Relaxed structures from a DFT study of these cases:
- an O vacancy with 2 La in place of 2 Hf beside it near the interface of amorphous HfO2 on amorphous In3GaZn2O8
- an O vacancy near the interface of amorphous HfO2 on amorphous In3GaZn2O8

They can include metastable forms and reference structures, such as a clean host or a free molecule. Learned potentials proposed many of the starting structures, and made any amorphous part.

A periodic cell (Ga10Hf38In30La2O159Zn20, charge +1, net moment 1 μB), relaxed in HSE06:
259
Lattice="11 0 0 0 11 0 0 0 26.6804" pbc="T T T"
O 4.327 5.755 0.329
In 1.708 9.235 0.263
O 5.059 10.99 0.507
Ga 0.809 4.07 0.747
O 3.454 8.262 0.726
In 9.609 1.816 0.944
O 10.494 5.389 0.898
Zn 5.069 1.854 1.081
O 0.385 7.778 1.108
O 7.016 5.284 1.416
Zn 6.886 7.373 1.423
O 8.838 7.33 1.543
O 7.43 9.653 1.472
In 9.607 9.375 1.78
O 0.589 2.586 1.901
In 4.845 9.491 1.947
O 0.698 10.195 1.9
In 1.881 0.933 1.956
O 1.924 5.043 1.971
In 3.655 6.5 2.112
Zn 7.218 0.388 2.308
In 8.886 5.255 2.33
O 3.558 2.139 2.405
Zn 5.927 4.104 2.434
Ga 0.725 6.45 2.386
O 9.242 0.392 2.458
O 6.426 2.255 2.509
O 9.166 3.195 2.745
O 5.373 7.603 2.762
O 3.118 10.398 2.912
Zn 3.023 3.794 3.264
O 2.109 7.334 3.261
O 4.604 5.01 3.444
O 5.771 10.671 3.537
O 10.491 5.941 3.639
In 1.543 9.231 3.681
Zn 4.237 0.841 3.802
Zn 7.775 2.43 3.939
O 10.259 9.072 3.868
In 0.017 3.352 3.964
O 7.895 5.599 4.219
O 0.689 1.263 4.254
In 9.965 0.101 4.48
In 5.782 6.543 4.65
In 9.247 7.362 4.662
O 1.867 3.938 4.774
O 8.021 0.644 4.885
O 7.292 8.058 4.856
In 6.641 9.894 5.291
O 3.51 1.323 5.47
O 9.817 3.647 5.607
O 7.085 3.073 5.657
O 3.856 6.866 5.666
O 1.887 9.259 5.725
Ga 8.109 4.635 5.83
In 1.562 1.128 6.194
In 2.657 5.206 6.219
O 4.762 9.687 6.305
O 6.347 5.488 6.351
O 9.938 7.893 6.532
Ga 3.388 8.434 6.496
O 10.698 10.994 6.475
Ga 4.288 0.393 6.862
In 7.649 1.374 6.866
Zn 5.544 3.57 6.871
Zn 0.356 9.133 6.931
O 7.468 10.32 7.166
O 5.61 1.532 7.391
O 8.863 5.3 7.409
O 3.878 4.221 7.522
O 1.064 5.487 7.463
In 10.618 3.944 7.598
O 2.777 0.286 7.875
O 0.886 2.228 7.86
Ga 9.211 7.021 7.931
O 9.108 2.223 7.991
Zn 6.455 6.041 8.159
O 2.911 8.084 8.251
In 10.357 0.518 8.504
O 7.611 7.545 8.743
O 6.413 4.044 8.784
O 0.543 9.706 8.822
Zn 1.542 6.696 8.939
In 7.092 9.658 9.071
Zn 2.237 1.929 9.267
O 10.482 6.978 9.287
Zn 5.485 1.259 9.391
In 2.686 9.783 9.483
In 8.088 3.21 9.632
In 4.431 4.442 9.565
O 5.073 10.33 9.614
O 7.353 1.12 9.746
O 10.017 4.165 9.7
O 9.107 9.971 9.691
O 5.364 6.442 9.808
O 4.094 2.424 9.882
O 2.779 5.668 10.197
Ga 10.57 8.75 10.217
O 10.463 1.15 10.441
O 2.395 0.432 10.672
Ga 9.81 5.814 10.727
O 1.478 8.015 10.706
O 1.755 2.968 11.018
In 7.061 7.079 10.994
In 3.835 7.259 11.017
O 7.988 5.216 11.112
O 6.799 9.144 11.23
In 8.627 0.441 11.257
O 9.197 7.56 11.319
In 10.71 2.968 11.46
O 3.679 9.167 11.644
Ga 5.262 10.154 11.591
Zn 0.84 0.299 11.741
O 8.574 2.607 11.715
In 3.585 1.934 11.901
O 4.269 4.104 12.027
In 2.172 4.773 11.989
O 10.947 5.078 12.013
O 10.811 9.648 11.957
O 5.518 0.948 12.269
O 5.412 6.798 12.528
Zn 7.643 3.973 12.55
In 1.319 8.293 12.792
O 10.919 1.441 13.023
In 9.155 8.715 13.081
O 8.277 10.734 13.198
Ga 5.034 5.158 13.302
O 2.491 6.544 13.303
O 2.67 0.906 13.477
O 1.849 3.711 13.745
O 5.337 9.94 13.724
O 10.7 7.639 13.92
O 6.529 4.212 13.975
Zn 5.9 8.092 13.988
O 7.731 7.645 14.081
Hf 6.374 0.607 14.245
Zn 3.443 10.316 14.287
Zn 9.724 0.675 14.443
La 0.222 5.402 14.391
Hf 1.261 2.009 14.556
O 2.208 8.806 14.683
O 10.551 3.121 14.954
O 4.35 5.408 15.003
O 5.098 2.012 15.121
O 0.372 0.096 15.425
O 8.088 1.156 15.371
Hf 3.123 7.07 15.413
Zn 8.304 6.878 15.692
O 4.879 8.061 15.669
Hf 5.622 3.974 15.924
O 1.708 5.83 16.138
O 6.013 10.864 16.2
O 2.324 2.272 16.276
O 9.912 6.022 16.337
O 3.141 10.709 16.253
La 9.013 3.733 16.447
O 6.937 5.459 16.5
Hf 1.306 9.802 16.656
Hf 4.209 1.25 16.881
O 6.927 2.82 16.915
O 7.531 8.036 17.09
Hf 5.702 9.038 17.232
O 2.481 8 17.328
Hf 7.595 0.923 17.388
O 4.308 3.549 17.377
O 10.757 8.357 17.391
O 9.344 10.718 17.641
O 0.124 4.14 17.672
Hf 0.557 6.441 17.715
Hf 2.033 3.401 17.9
O 9.21 2.087 18.234
O 5.747 1.223 18.422
Hf 6.887 6.176 18.416
O 5.217 7.462 18.439
Hf 8.988 8.861 18.353
O 1.221 10.742 18.438
O 8.49 4.734 18.535
O 4.396 9.95 18.546
O 7.124 10.066 18.587
O 3.29 1.91 18.705
O 2.122 5.229 18.831
Hf 10.426 0.595 19.206
O 0.864 2.196 19.159
O 5.818 4.882 19.316
Hf 3.473 8.216 19.381
Hf 5.16 3.033 19.469
Hf 10.139 3.678 19.488
O 10.629 5.896 19.549
O 8.267 7.262 19.521
O 1.391 7.761 19.763
O 9.956 9.557 19.988
Hf 2.421 0.734 20.125
Hf 5.805 10.733 20.098
O 6.758 2.501 20.503
O 8.614 4.524 20.625
O 9.778 1.969 20.701
Hf 1.475 5.833 20.688
O 3.543 6.66 20.701
O 2.631 9.75 20.736
O 4.427 1.083 20.779
O 4.995 9.064 20.924
O 0.564 0.22 21.003
O 0.398 4.031 21.118
Hf 9.246 6.366 21.137
O 4.218 3.713 21.154
Hf 0.63 9.116 21.22
O 7.244 10.683 21.444
O 2.222 1.956 21.764
O 0.034 7.013 21.909
Hf 7.451 3.497 22.015
Hf 0.235 2.138 22.128
O 8.01 7.622 22.12
Hf 4.342 5.519 22.221
O 6.362 5.22 22.373
O 2.22 5.648 22.568
Hf 3.846 9.137 22.609
Hf 4.093 2.17 22.67
Hf 8.143 9.542 22.694
O 1.904 8.581 22.825
O 10.164 9.429 22.802
O 8.804 5.295 22.998
O 4.14 0.038 23.131
O 6.162 2.38 23.246
O 8.879 2.597 23.267
O 4.755 7.375 23.284
O 4.01 4.075 23.639
O 0.554 0.678 23.734
O 0.395 3.25 23.844
Hf 7.224 6.581 23.795
Hf 1.324 6.883 23.852
O 7.223 8.639 24.282
O 8.578 10.909 24.271
O 3.18 1.842 24.576
Hf 9.686 4.22 24.551
Hf 7.5 1.699 24.67
Hf 10.473 10.245 24.706
O 6.102 0.199 24.919
O 10.905 5.908 24.894
O 3.711 9.199 24.86
O 5.739 5.811 25.006
O 2.777 6.318 25.075
O 0.557 8.506 25.247
Hf 4.096 0.119 25.261
Hf 1.139 1.9 25.274
O 8.42 6.219 25.423
O 7.999 3.511 25.457
Hf 3.819 4.332 25.607
Hf 4.469 7.392 25.6
Hf 7.252 9.903 26.09
O 10.823 0.562 26.205
O 10.552 3.119 26.207
O 9.262 9.139 26.207
O 2.128 3.515 26.272
Zn 6.718 4.668 26.301
O 5.243 3.171 26.384
Hf 10.004 7.11 26.354
O 2.361 0.292 26.51
O 7.912 0.972 26.626
O 6.013 8.303 26.583

A periodic cell (Ga10Hf38In30La2O159Zn20), relaxed in HSE06:
259
Lattice="11 0 0 0 11 0 0 0 26.6804" pbc="T T T"
In 1.7 9.258 0.266
O 4.317 5.783 0.35
O 5.047 0.023 0.531
O 3.442 8.286 0.744
Ga 0.818 4.095 0.757
O 10.498 5.413 0.925
In 9.615 1.842 0.955
Zn 5.063 1.886 1.093
O 0.379 7.809 1.135
O 7.01 5.315 1.442
Zn 6.891 7.402 1.433
O 7.419 9.666 1.487
O 8.841 7.357 1.599
In 9.602 9.402 1.792
O 0.594 2.614 1.919
O 0.69 10.229 1.901
In 1.883 0.958 1.955
O 1.926 5.07 1.982
In 4.844 9.511 1.954
In 3.648 6.527 2.133
Zn 7.211 0.421 2.287
In 8.883 5.27 2.344
O 3.555 2.163 2.414
Zn 5.921 4.127 2.441
Ga 0.716 6.468 2.399
O 9.235 0.417 2.468
O 6.42 2.282 2.523
O 9.162 3.211 2.751
O 5.367 7.626 2.775
O 3.114 10.42 2.914
Zn 3.019 3.816 3.268
O 2.098 7.355 3.28
O 4.599 5.03 3.456
O 5.769 10.7 3.535
O 10.491 5.947 3.659
In 1.529 9.258 3.668
Zn 4.231 0.86 3.81
Zn 7.771 2.444 3.948
O 10.254 9.094 3.876
In 0.015 3.364 3.975
O 7.89 5.608 4.233
O 0.683 1.274 4.262
In 9.954 0.121 4.487
In 5.78 6.558 4.657
In 9.241 7.378 4.656
O 1.862 3.96 4.772
O 8.009 0.66 4.895
O 7.288 8.074 4.853
In 6.636 9.911 5.282
O 3.499 1.335 5.476
O 9.803 3.641 5.609
O 3.845 6.882 5.647
O 7.074 3.084 5.666
O 1.872 9.307 5.709
Ga 8.101 4.645 5.842
In 1.552 1.101 6.2
In 2.652 5.222 6.218
O 4.752 9.7 6.283
O 6.341 5.509 6.363
O 9.928 7.895 6.531
Ga 3.37 8.456 6.462
O 10.673 10.995 6.477
Ga 4.28 0.398 6.863
In 7.635 1.377 6.877
Zn 5.537 3.577 6.869
Zn 0.347 9.136 6.926
O 7.449 10.321 7.166
O 5.599 1.536 7.395
O 8.861 5.296 7.416
O 1.047 5.486 7.446
O 3.876 4.23 7.51
In 10.614 3.937 7.6
O 2.771 0.273 7.875
O 0.874 2.215 7.859
Ga 9.199 7.02 7.929
O 9.098 2.222 7.995
Zn 6.423 6.053 8.178
O 2.873 8.092 8.195
In 10.343 0.517 8.512
O 7.598 7.544 8.739
O 6.405 4.046 8.78
O 0.526 9.716 8.808
Zn 1.544 6.703 8.917
In 7.076 9.649 9.071
Zn 2.229 1.895 9.261
O 10.47 6.97 9.279
Zn 5.468 1.247 9.398
In 2.682 9.742 9.491
In 8.075 3.209 9.634
In 4.427 4.44 9.56
O 5.057 10.32 9.611
O 7.34 1.116 9.738
O 10.005 4.153 9.698
O 9.093 9.961 9.691
O 5.348 6.445 9.841
O 4.079 2.418 9.878
O 2.765 5.653 10.136
Ga 10.573 8.748 10.205
O 10.435 1.136 10.456
O 1.473 8.033 10.648
O 2.395 0.407 10.664
Ga 9.8 5.807 10.719
O 1.716 2.919 10.998
In 7.054 7.081 11.01
O 7.978 5.21 11.102
In 3.809 7.185 11.133
O 6.789 9.149 11.227
In 8.595 0.426 11.259
O 9.196 7.553 11.315
In 10.671 2.949 11.475
O 3.668 9.144 11.648
Ga 5.243 10.141 11.593
Zn 0.845 0.308 11.749
O 8.537 2.602 11.722
In 3.582 1.926 11.902
In 2.146 4.732 11.907
O 10.839 9.641 11.947
O 4.266 4.108 11.99
O 10.932 5.054 12.002
O 5.511 0.935 12.267
Zn 7.577 3.975 12.53
O 5.461 6.783 12.56
In 1.381 8.297 12.752
O 10.914 1.438 13.041
O 2.597 6.535 13.06
In 9.212 8.705 13.078
O 8.294 10.711 13.198
Ga 4.959 5.163 13.315
O 2.657 0.874 13.455
O 1.922 3.682 13.703
O 5.339 9.935 13.73
O 10.776 7.626 13.875
O 6.454 4.176 13.951
Zn 5.94 8.1 13.987
O 7.773 7.661 14.064
Hf 6.37 0.598 14.267
Zn 3.453 10.324 14.3
Zn 9.743 0.625 14.449
La 0.309 5.393 14.359
Hf 1.28 2.015 14.562
O 2.277 8.752 14.668
O 10.633 3.163 14.956
O 4.309 5.426 15.026
O 5.069 1.984 15.111
O 0.397 0.067 15.43
O 8.107 1.126 15.367
Hf 3.192 7.151 15.549
Zn 8.287 6.856 15.667
O 4.985 8.061 15.693
Hf 5.596 3.972 15.914
O 1.719 5.907 16.145
O 9.938 6.008 16.221
O 6.019 10.86 16.221
O 2.323 2.274 16.289
O 3.137 10.721 16.256
La 8.974 3.747 16.396
O 6.914 5.455 16.42
Hf 1.325 9.804 16.704
Hf 4.238 1.233 16.902
O 6.899 2.788 16.87
O 7.605 7.997 17.117
Hf 5.774 8.998 17.296
Hf 7.617 0.914 17.391
O 4.308 3.529 17.39
O 2.635 8.092 17.35
O 10.791 8.306 17.419
O 9.384 10.708 17.648
O 0.113 4.138 17.663
Hf 0.441 6.312 17.679
Hf 2.022 3.374 17.927
O 9.183 2.084 18.243
O 8.58 4.769 18.384
Hf 7.051 6.066 18.395
Hf 9.033 8.851 18.384
O 5.784 1.228 18.45
O 5.268 7.455 18.474
O 1.241 10.724 18.467
O 4.448 9.966 18.572
O 7.168 10.063 18.605
O 3.306 1.892 18.719
O 2.101 5.226 18.808
Hf 10.432 0.614 19.228
O 0.862 2.174 19.154
O 5.878 4.853 19.294
Hf 3.536 8.218 19.404
Hf 5.178 3.037 19.48
Hf 10.016 3.716 19.476
O 10.627 5.918 19.583
O 8.307 7.262 19.558
O 1.446 7.788 19.825
O 9.981 9.57 20.016
Hf 2.437 0.735 20.147
Hf 5.828 10.752 20.114
O 6.77 2.506 20.534
O 9.773 1.971 20.704
Hf 1.483 5.838 20.675
O 3.579 6.63 20.692
O 4.447 1.092 20.803
O 8.713 4.516 20.838
O 2.665 9.774 20.778
O 0.581 0.238 21.02
O 5.021 9.081 20.958
O 0.434 4.024 21.081
O 4.253 3.73 21.172
Hf 9.247 6.38 21.196
Hf 0.659 9.127 21.236
O 7.273 10.713 21.453
O 2.243 1.974 21.771
O 0.045 7.024 21.941
Hf 7.429 3.527 22.037
Hf 0.252 2.187 22.097
O 7.988 7.654 22.147
Hf 4.348 5.542 22.241
O 6.366 5.259 22.399
O 2.222 5.675 22.571
Hf 3.855 9.167 22.632
Hf 4.104 2.188 22.686
Hf 8.155 9.568 22.707
O 10.17 9.445 22.824
O 1.916 8.6 22.857
O 8.799 5.41 23.148
O 4.156 0.061 23.157
O 6.149 2.396 23.298
O 8.858 2.644 23.299
O 4.757 7.404 23.312
O 0.563 0.704 23.744
O 3.999 4.092 23.651
O 0.389 3.275 23.842
Hf 7.216 6.627 23.839
Hf 1.309 6.898 23.854
O 7.231 8.686 24.307
O 8.583 10.947 24.29
O 3.184 1.863 24.592
Hf 9.691 4.229 24.568
Hf 7.496 1.731 24.703
Hf 10.479 10.278 24.712
O 10.889 5.938 24.927
O 3.705 9.228 24.887
O 6.107 0.221 24.951
O 5.715 5.821 25.023
O 2.768 6.338 25.084
Hf 4.099 0.145 25.282
Hf 1.145 1.926 25.275
O 0.554 8.534 25.261
O 8.021 3.529 25.518
O 8.357 6.307 25.538
Hf 3.833 4.357 25.618
Hf 4.45 7.413 25.619
Hf 7.258 9.921 26.102
O 10.824 0.598 26.216
O 10.572 3.146 26.225
O 9.269 9.176 26.236
O 2.14 3.539 26.284
Zn 6.741 4.72 26.316
O 5.257 3.199 26.4
Hf 9.994 7.135 26.379
O 2.357 0.318 26.522
O 6.003 8.327 26.594
O 7.908 0.989 26.662
